Relaxed structures from a DFT study of Mo(NH2)Cl2 adsorbed on Mo/N-terminated β-Mo2N(001)

They can include metastable forms and reference structures, such as a clean host or a free molecule. Learned potentials proposed many of the starting structures, and made any amorphous part.

A slab (Cl2H2Mo73N37), relaxed in rev-vdW-DF2 with the first 72 atoms held:
114
Lattice="12.0037 0 0 -3.0009 9.0027 0 0 0 27.5" pbc="T T F"
Mo 1.511 1.5 6
Mo 7.512 1.5 6
Mo -1.49 4.501 6
Mo 4.511 4.501 6
Mo 1.51 7.502 6
Mo 7.512 7.502 6
N 0.01 0 6.094
N 6.012 0 6.094
N 3.011 3.001 6.094
N 9.013 3.001 6.094
N 0.01 6.002 6.094
N 6.012 6.002 6.094
Mo 4.511 1.5 6.189
Mo 10.513 1.5 6.189
Mo 1.511 4.501 6.189
Mo 7.512 4.501 6.189
Mo -1.49 7.502 6.189
Mo 4.511 7.502 6.189
Mo 3.011 0 7.997
Mo 9.013 0 7.997
Mo 0.01 3.001 7.997
Mo 6.012 3.001 7.997
Mo 3.011 6.002 7.997
Mo 9.013 6.002 7.997
N 1.511 1.5 8.091
N 7.512 1.5 8.091
N -1.49 4.501 8.091
N 4.511 4.501 8.091
N 1.51 7.502 8.091
N 7.512 7.502 8.091
Mo 0.01 0 8.185
Mo 6.012 0 8.185
Mo 3.011 3.001 8.185
Mo 9.013 3.001 8.185
Mo 0.01 6.002 8.185
Mo 6.012 6.002 8.185
Mo 4.511 1.5 9.993
Mo 10.513 1.5 9.993
Mo 1.511 4.501 9.993
Mo 7.512 4.501 9.993
Mo -1.49 7.502 9.993
Mo 4.511 7.502 9.993
N 3.011 0 10.088
N 9.013 0 10.088
N 0.01 3.001 10.088
N 6.012 3.001 10.088
N 3.011 6.002 10.088
N 9.013 6.002 10.088
Mo 1.511 1.5 10.182
Mo 7.512 1.5 10.182
Mo -1.49 4.501 10.182
Mo 4.511 4.501 10.182
Mo 1.51 7.502 10.182
Mo 7.512 7.502 10.182
Mo 0.01 0 11.99
Mo 6.012 0 11.99
Mo 3.011 3.001 11.99
Mo 9.013 3.001 11.99
Mo 0.01 6.002 11.99
Mo 6.012 6.002 11.99
N 4.511 1.5 12.084
N 10.513 1.5 12.084
N 1.511 4.501 12.084
N 7.512 4.501 12.084
N -1.49 7.502 12.084
N 4.511 7.502 12.084
Mo 3.011 0 12.178
Mo 9.013 0 12.178
Mo 0.01 3.001 12.178
Mo 6.012 3.001 12.178
Mo 3.011 6.002 12.178
Mo 9.013 6.002 12.178
N 11.993 0.019 14.035
N 9.005 3.001 14.043
N 6.013 6.004 14.047
Mo 1.533 1.511 14.14
N 3.021 2.993 14.066
Mo 4.504 4.482 14.123
Mo 10.493 4.517 14.083
N -0.005 6.008 14.075
N 3.024 8.981 14.053
Mo 7.533 1.486 14.153
Mo 1.525 4.5 14.232
Mo -1.496 7.518 14.246
Mo 1.496 7.481 14.161
Mo 7.507 7.494 14.162
Mo 4.499 1.478 14.251
Mo 10.463 1.451 14.25
Mo 7.496 4.492 14.252
Mo 4.559 7.54 14.254
Mo 3.019 0.013 15.966
Mo 5.991 0.043 16.038
Mo 9.016 0.004 15.981
Mo -0.013 3.002 16
Mo 6.012 3.006 15.974
Mo 8.919 2.974 16.038
Mo 3.041 6.026 16.02
Mo 6.049 6.003 16.04
Mo 9.109 6.041 16.018
Mo 8.99 8.971 16.023
Mo 0.076 5.984 16.13
Mo 2.854 3.128 16.235
N 10.464 4.439 16.157
N 4.577 4.47 16.236
N 1.515 1.419 16.273
N 7.502 7.504 16.332
N 1.527 7.551 16.282
N 7.495 1.47 16.356
Mo 1.63 4.373 17.855
Cl -1.471 6.662 18.107
N 0.065 3.064 18.158
Cl 3.173 6.04 18.536
H 0.271 2.145 18.568
H -0.79 3.439 18.585

A slab (Cl2H2Mo73N37), relaxed in rev-vdW-DF2 with the first 72 atoms held:
114
Lattice="12.0037 0 0 -3.0009 9.0027 0 0 0 27.5" pbc="T T F"
Mo 1.511 1.5 6
Mo 7.512 1.5 6
Mo -1.49 4.501 6
Mo 4.511 4.501 6
Mo 1.51 7.502 6
Mo 7.512 7.502 6
N 0.01 0 6.094
N 6.012 0 6.094
N 3.011 3.001 6.094
N 9.013 3.001 6.094
N 0.01 6.002 6.094
N 6.012 6.002 6.094
Mo 4.511 1.5 6.189
Mo 10.513 1.5 6.189
Mo 1.511 4.501 6.189
Mo 7.512 4.501 6.189
Mo -1.49 7.502 6.189
Mo 4.511 7.502 6.189
Mo 3.011 0 7.997
Mo 9.013 0 7.997
Mo 0.01 3.001 7.997
Mo 6.012 3.001 7.997
Mo 3.011 6.002 7.997
Mo 9.013 6.002 7.997
N 1.511 1.5 8.091
N 7.512 1.5 8.091
N -1.49 4.501 8.091
N 4.511 4.501 8.091
N 1.51 7.502 8.091
N 7.512 7.502 8.091
Mo 0.01 0 8.185
Mo 6.012 0 8.185
Mo 3.011 3.001 8.185
Mo 9.013 3.001 8.185
Mo 0.01 6.002 8.185
Mo 6.012 6.002 8.185
Mo 4.511 1.5 9.993
Mo 10.513 1.5 9.993
Mo 1.511 4.501 9.993
Mo 7.512 4.501 9.993
Mo -1.49 7.502 9.993
Mo 4.511 7.502 9.993
N 3.011 0 10.088
N 9.013 0 10.088
N 0.01 3.001 10.088
N 6.012 3.001 10.088
N 3.011 6.002 10.088
N 9.013 6.002 10.088
Mo 1.511 1.5 10.182
Mo 7.512 1.5 10.182
Mo -1.49 4.501 10.182
Mo 4.511 4.501 10.182
Mo 1.51 7.502 10.182
Mo 7.512 7.502 10.182
Mo 0.01 0 11.99
Mo 6.012 0 11.99
Mo 3.011 3.001 11.99
Mo 9.013 3.001 11.99
Mo 0.01 6.002 11.99
Mo 6.012 6.002 11.99
N 4.511 1.5 12.084
N 10.513 1.5 12.084
N 1.511 4.501 12.084
N 7.512 4.501 12.084
N -1.49 7.502 12.084
N 4.511 7.502 12.084
Mo 3.011 0 12.178
Mo 9.013 0 12.178
Mo 0.01 3.001 12.178
Mo 6.012 3.001 12.178
Mo 3.011 6.002 12.178
Mo 9.013 6.002 12.178
N 3.012 3.001 14.013
N 0.009 6.014 14.031
Mo 1.482 7.522 14.046
N 3.027 8.991 14.045
N -0.004 0.018 14.059
N 9.02 3.003 14.065
Mo 4.528 4.459 14.077
N 6.01 5.997 14.055
Mo 1.516 1.547 14.163
Mo 7.533 1.478 14.165
Mo -1.454 4.508 14.164
Mo 1.489 4.479 14.247
Mo 7.494 7.512 14.17
Mo 4.579 7.557 14.234
Mo 4.506 1.476 14.252
Mo 10.495 1.491 14.27
Mo 7.503 4.49 14.264
Mo -1.493 7.539 14.253
Mo 6.028 0.045 16.042
Mo 6.026 2.994 15.968
Mo 8.981 5.995 15.967
Mo -2.986 8.974 16.05
Mo 0.019 8.979 15.962
Mo 5.999 8.985 15.986
Mo 0.045 3.033 16.125
Mo 2.977 3.005 16.115
Mo 8.969 3.011 16.059
Mo -0.017 5.963 16.091
Mo 6.049 6.021 16.058
N 4.587 4.478 16.206
N 1.529 7.548 16.169
N 1.524 1.439 16.283
N 10.441 4.509 16.276
Mo 2.9 5.888 16.252
N 7.537 1.493 16.364
N 7.513 7.522 16.366
Mo 1.737 4.77 17.929
N 3.048 3.174 18.251
Cl -0.14 2.809 18.559
H 3.987 3.381 18.61
Cl 0.019 6.347 18.561
H 2.646 2.387 18.772

A slab (Cl2H2Mo73N37), relaxed in rev-vdW-DF2 with the first 72 atoms held:
114
Lattice="12.0037 0 0 -3.0009 9.0027 0 0 0 27.5" pbc="T T F"
Mo 1.511 1.5 6
Mo 7.512 1.5 6
Mo -1.49 4.501 6
Mo 4.511 4.501 6
Mo 1.51 7.502 6
Mo 7.512 7.502 6
N 0.01 0 6.094
N 6.012 0 6.094
N 3.011 3.001 6.094
N 9.013 3.001 6.094
N 0.01 6.002 6.094
N 6.012 6.002 6.094
Mo 4.511 1.5 6.189
Mo 10.513 1.5 6.189
Mo 1.511 4.501 6.189
Mo 7.512 4.501 6.189
Mo -1.49 7.502 6.189
Mo 4.511 7.502 6.189
Mo 3.011 0 7.997
Mo 9.013 0 7.997
Mo 0.01 3.001 7.997
Mo 6.012 3.001 7.997
Mo 3.011 6.002 7.997
Mo 9.013 6.002 7.997
N 1.511 1.5 8.091
N 7.512 1.5 8.091
N -1.49 4.501 8.091
N 4.511 4.501 8.091
N 1.51 7.502 8.091
N 7.512 7.502 8.091
Mo 0.01 0 8.185
Mo 6.012 0 8.185
Mo 3.011 3.001 8.185
Mo 9.013 3.001 8.185
Mo 0.01 6.002 8.185
Mo 6.012 6.002 8.185
Mo 4.511 1.5 9.993
Mo 10.513 1.5 9.993
Mo 1.511 4.501 9.993
Mo 7.512 4.501 9.993
Mo -1.49 7.502 9.993
Mo 4.511 7.502 9.993
N 3.011 0 10.088
N 9.013 0 10.088
N 0.01 3.001 10.088
N 6.012 3.001 10.088
N 3.011 6.002 10.088
N 9.013 6.002 10.088
Mo 1.511 1.5 10.182
Mo 7.512 1.5 10.182
Mo -1.49 4.501 10.182
Mo 4.511 4.501 10.182
Mo 1.51 7.502 10.182
Mo 7.512 7.502 10.182
Mo 0.01 0 11.99
Mo 6.012 0 11.99
Mo 3.011 3.001 11.99
Mo 9.013 3.001 11.99
Mo 0.01 6.002 11.99
Mo 6.012 6.002 11.99
N 4.511 1.5 12.084
N 10.513 1.5 12.084
N 1.511 4.501 12.084
N 7.512 4.501 12.084
N -1.49 7.502 12.084
N 4.511 7.502 12.084
Mo 3.011 0 12.178
Mo 9.013 0 12.178
Mo 0.01 3.001 12.178
Mo 6.012 3.001 12.178
Mo 3.011 6.002 12.178
Mo 9.013 6.002 12.178
N 3.009 3.009 14.029
N 6.029 5.991 14.048
N 3.017 9 14.03
N 0.017 0.003 14.063
Mo 7.518 1.477 14.068
N 9.015 3.001 14.052
Mo 4.49 4.502 14.075
N 0.002 6.021 14.058
Mo 1.535 1.512 14.162
Mo 4.514 1.502 14.225
Mo 7.565 4.544 14.241
Mo 10.493 4.514 14.164
Mo 1.517 7.536 14.162
Mo 7.529 7.488 14.168
Mo 10.508 1.493 14.267
Mo 1.514 4.535 14.253
Mo -1.516 7.485 14.264
Mo 4.516 7.474 14.251
Mo 9.02 0.003 15.968
Mo -0.014 2.997 15.973
Mo 0.007 5.961 16.048
Mo 3.014 5.993 15.967
Mo 6.029 6.027 16.045
Mo 9.007 5.997 15.989
Mo 3.066 0.064 16.134
Mo 3.017 2.982 16.089
Mo 9.044 3.018 16.055
Mo 2.986 8.994 16.09
Mo 8.971 8.997 16.056
N 7.576 1.489 16.189
Mo 5.897 2.879 16.219
N 4.521 4.554 16.206
N 1.441 1.515 16.279
N 1.505 7.443 16.292
N -1.499 4.516 16.363
N 7.524 7.493 16.363
Mo 4.713 1.691 17.973
N 3.138 0.145 18.229
Cl 2.995 3.259 18.579
Cl 3.269 8.971 18.578
H 2.291 0.483 18.696
H 0.468 8.297 18.697

A slab (Cl2H2Mo73N37), relaxed in rev-vdW-DF2 with the first 72 atoms held:
114
Lattice="12.0037 0 0 -3.0009 9.0027 0 0 0 27.5" pbc="T T F"
Mo 1.511 1.5 6
Mo 7.512 1.5 6
Mo -1.49 4.501 6
Mo 4.511 4.501 6
Mo 1.51 7.502 6
Mo 7.512 7.502 6
N 0.01 0 6.094
N 6.012 0 6.094
N 3.011 3.001 6.094
N 9.013 3.001 6.094
N 0.01 6.002 6.094
N 6.012 6.002 6.094
Mo 4.511 1.5 6.189
Mo 10.513 1.5 6.189
Mo 1.511 4.501 6.189
Mo 7.512 4.501 6.189
Mo -1.49 7.502 6.189
Mo 4.511 7.502 6.189
Mo 3.011 0 7.997
Mo 9.013 0 7.997
Mo 0.01 3.001 7.997
Mo 6.012 3.001 7.997
Mo 3.011 6.002 7.997
Mo 9.013 6.002 7.997
N 1.511 1.5 8.091
N 7.512 1.5 8.091
N -1.49 4.501 8.091
N 4.511 4.501 8.091
N 1.51 7.502 8.091
N 7.512 7.502 8.091
Mo 0.01 0 8.185
Mo 6.012 0 8.185
Mo 3.011 3.001 8.185
Mo 9.013 3.001 8.185
Mo 0.01 6.002 8.185
Mo 6.012 6.002 8.185
Mo 4.511 1.5 9.993
Mo 10.513 1.5 9.993
Mo 1.511 4.501 9.993
Mo 7.512 4.501 9.993
Mo -1.49 7.502 9.993
Mo 4.511 7.502 9.993
N 3.011 0 10.088
N 9.013 0 10.088
N 0.01 3.001 10.088
N 6.012 3.001 10.088
N 3.011 6.002 10.088
N 9.013 6.002 10.088
Mo 1.511 1.5 10.182
Mo 7.512 1.5 10.182
Mo -1.49 4.501 10.182
Mo 4.511 4.501 10.182
Mo 1.51 7.502 10.182
Mo 7.512 7.502 10.182
Mo 0.01 0 11.99
Mo 6.012 0 11.99
Mo 3.011 3.001 11.99
Mo 9.013 3.001 11.99
Mo 0.01 6.002 11.99
Mo 6.012 6.002 11.99
N 4.511 1.5 12.084
N 10.513 1.5 12.084
N 1.511 4.501 12.084
N 7.512 4.501 12.084
N -1.49 7.502 12.084
N 4.511 7.502 12.084
Mo 3.011 0 12.178
Mo 9.013 0 12.178
Mo 0.01 3.001 12.178
Mo 6.012 3.001 12.178
Mo 3.011 6.002 12.178
Mo 9.013 6.002 12.178
N 3.013 3.001 14.045
N 0.027 5.98 14.046
N 5.997 6.019 14.044
N 6.013 0.004 14.052
Mo 1.505 1.482 14.121
N 9.002 3.009 14.071
Mo 10.493 4.5 14.142
Mo 7.531 7.51 14.142
N -2.979 8.991 14.054
Mo 7.502 1.531 14.152
Mo 4.499 4.511 14.152
Mo 1.524 7.488 14.153
Mo 4.513 1.504 14.255
Mo 10.532 1.5 14.251
Mo 1.563 4.539 14.25
Mo 7.517 4.516 14.255
Mo -1.489 7.488 14.251
Mo 4.461 7.46 14.251
Mo 5.963 0.002 16.043
Mo 8.997 0.01 16.014
Mo 0.023 3.019 16.011
Mo 3.054 2.999 16.043
Mo 6.009 3 15.984
Mo 6.021 5.946 16.035
Mo -0.009 6.047 16.033
Mo 3.018 6.009 15.977
Mo 9.015 5.994 15.981
Mo 0.023 9.001 15.971
Mo 9.095 2.924 16.106
Mo 11.905 0.096 16.187
N 1.587 1.471 16.228
N 7.453 1.519 16.286
N -1.495 4.54 16.265
N 4.502 4.509 16.342
N 7.513 7.428 16.267
N 1.517 7.483 16.344
Mo 10.684 1.335 17.916
N 9.047 0.051 18.111
Cl 0.199 3.133 18.435
H 8.236 0.473 18.573
H 6.3 8.203 18.626
Cl 11.14 0.6 20.114

A slab (Cl2H2Mo73N37), relaxed in rev-vdW-DF2 with the first 72 atoms held:
114
Lattice="12.0037 0 0 -3.0009 9.0027 0 0 0 27.5" pbc="T T F"
Mo 1.511 1.5 6
Mo 7.512 1.5 6
Mo -1.49 4.501 6
Mo 4.511 4.501 6
Mo 1.51 7.502 6
Mo 7.512 7.502 6
N 0.01 0 6.094
N 6.012 0 6.094
N 3.011 3.001 6.094
N 9.013 3.001 6.094
N 0.01 6.002 6.094
N 6.012 6.002 6.094
Mo 4.511 1.5 6.189
Mo 10.513 1.5 6.189
Mo 1.511 4.501 6.189
Mo 7.512 4.501 6.189
Mo -1.49 7.502 6.189
Mo 4.511 7.502 6.189
Mo 3.011 0 7.997
Mo 9.013 0 7.997
Mo 0.01 3.001 7.997
Mo 6.012 3.001 7.997
Mo 3.011 6.002 7.997
Mo 9.013 6.002 7.997
N 1.511 1.5 8.091
N 7.512 1.5 8.091
N -1.49 4.501 8.091
N 4.511 4.501 8.091
N 1.51 7.502 8.091
N 7.512 7.502 8.091
Mo 0.01 0 8.185
Mo 6.012 0 8.185
Mo 3.011 3.001 8.185
Mo 9.013 3.001 8.185
Mo 0.01 6.002 8.185
Mo 6.012 6.002 8.185
Mo 4.511 1.5 9.993
Mo 10.513 1.5 9.993
Mo 1.511 4.501 9.993
Mo 7.512 4.501 9.993
Mo -1.49 7.502 9.993
Mo 4.511 7.502 9.993
N 3.011 0 10.088
N 9.013 0 10.088
N 0.01 3.001 10.088
N 6.012 3.001 10.088
N 3.011 6.002 10.088
N 9.013 6.002 10.088
Mo 1.511 1.5 10.182
Mo 7.512 1.5 10.182
Mo -1.49 4.501 10.182
Mo 4.511 4.501 10.182
Mo 1.51 7.502 10.182
Mo 7.512 7.502 10.182
Mo 0.01 0 11.99
Mo 6.012 0 11.99
Mo 3.011 3.001 11.99
Mo 9.013 3.001 11.99
Mo 0.01 6.002 11.99
Mo 6.012 6.002 11.99
N 4.511 1.5 12.084
N 10.513 1.5 12.084
N 1.511 4.501 12.084
N 7.512 4.501 12.084
N -1.49 7.502 12.084
N 4.511 7.502 12.084
Mo 3.011 0 12.178
Mo 9.013 0 12.178
Mo 0.01 3.001 12.178
Mo 6.012 3.001 12.178
Mo 3.011 6.002 12.178
Mo 9.013 6.002 12.178
N 6.007 0.001 14.018
Mo 1.488 1.53 14.04
N 3 3.004 14.034
N -0.007 6.019 14.047
N 0.009 0 14.05
N 9.009 2.999 14.069
N 6.02 5.991 14.063
Mo 1.545 7.487 14.077
Mo 4.551 1.537 14.249
Mo 7.473 1.489 14.178
Mo 4.512 4.456 14.16
Mo 10.493 4.52 14.169
Mo -1.563 7.44 14.236
Mo 7.535 7.487 14.171
Mo 10.525 1.518 14.265
Mo 1.506 4.527 14.254
Mo 7.536 4.518 14.262
Mo 4.501 7.483 14.257
Mo 9.031 0.003 15.964
Mo 0.011 2.999 15.965
Mo -0.009 5.964 16.041
Mo 3.011 6.008 15.957
Mo 9.015 6.009 15.992
Mo 6.002 0.065 16.133
N 1.45 1.51 16.145
Mo 5.953 2.929 16.06
Mo 3.083 3.031 16.108
Mo 9.037 2.999 16.062
Mo 6.001 6.03 16.051
Mo 8.955 8.983 16.05
Mo 3.103 0.108 16.227
N 1.52 7.438 16.205
N 7.568 1.501 16.322
N 4.55 4.542 16.306
N 10.492 4.506 16.359
N 7.503 7.484 16.366
Mo 4.138 1.166 18.01
N 2.853 8.966 18.238
Cl 2.699 3.063 18.528
H 2.635 8.065 18.678
H 6.588 0.415 18.794
Cl 3.399 0.173 20.017
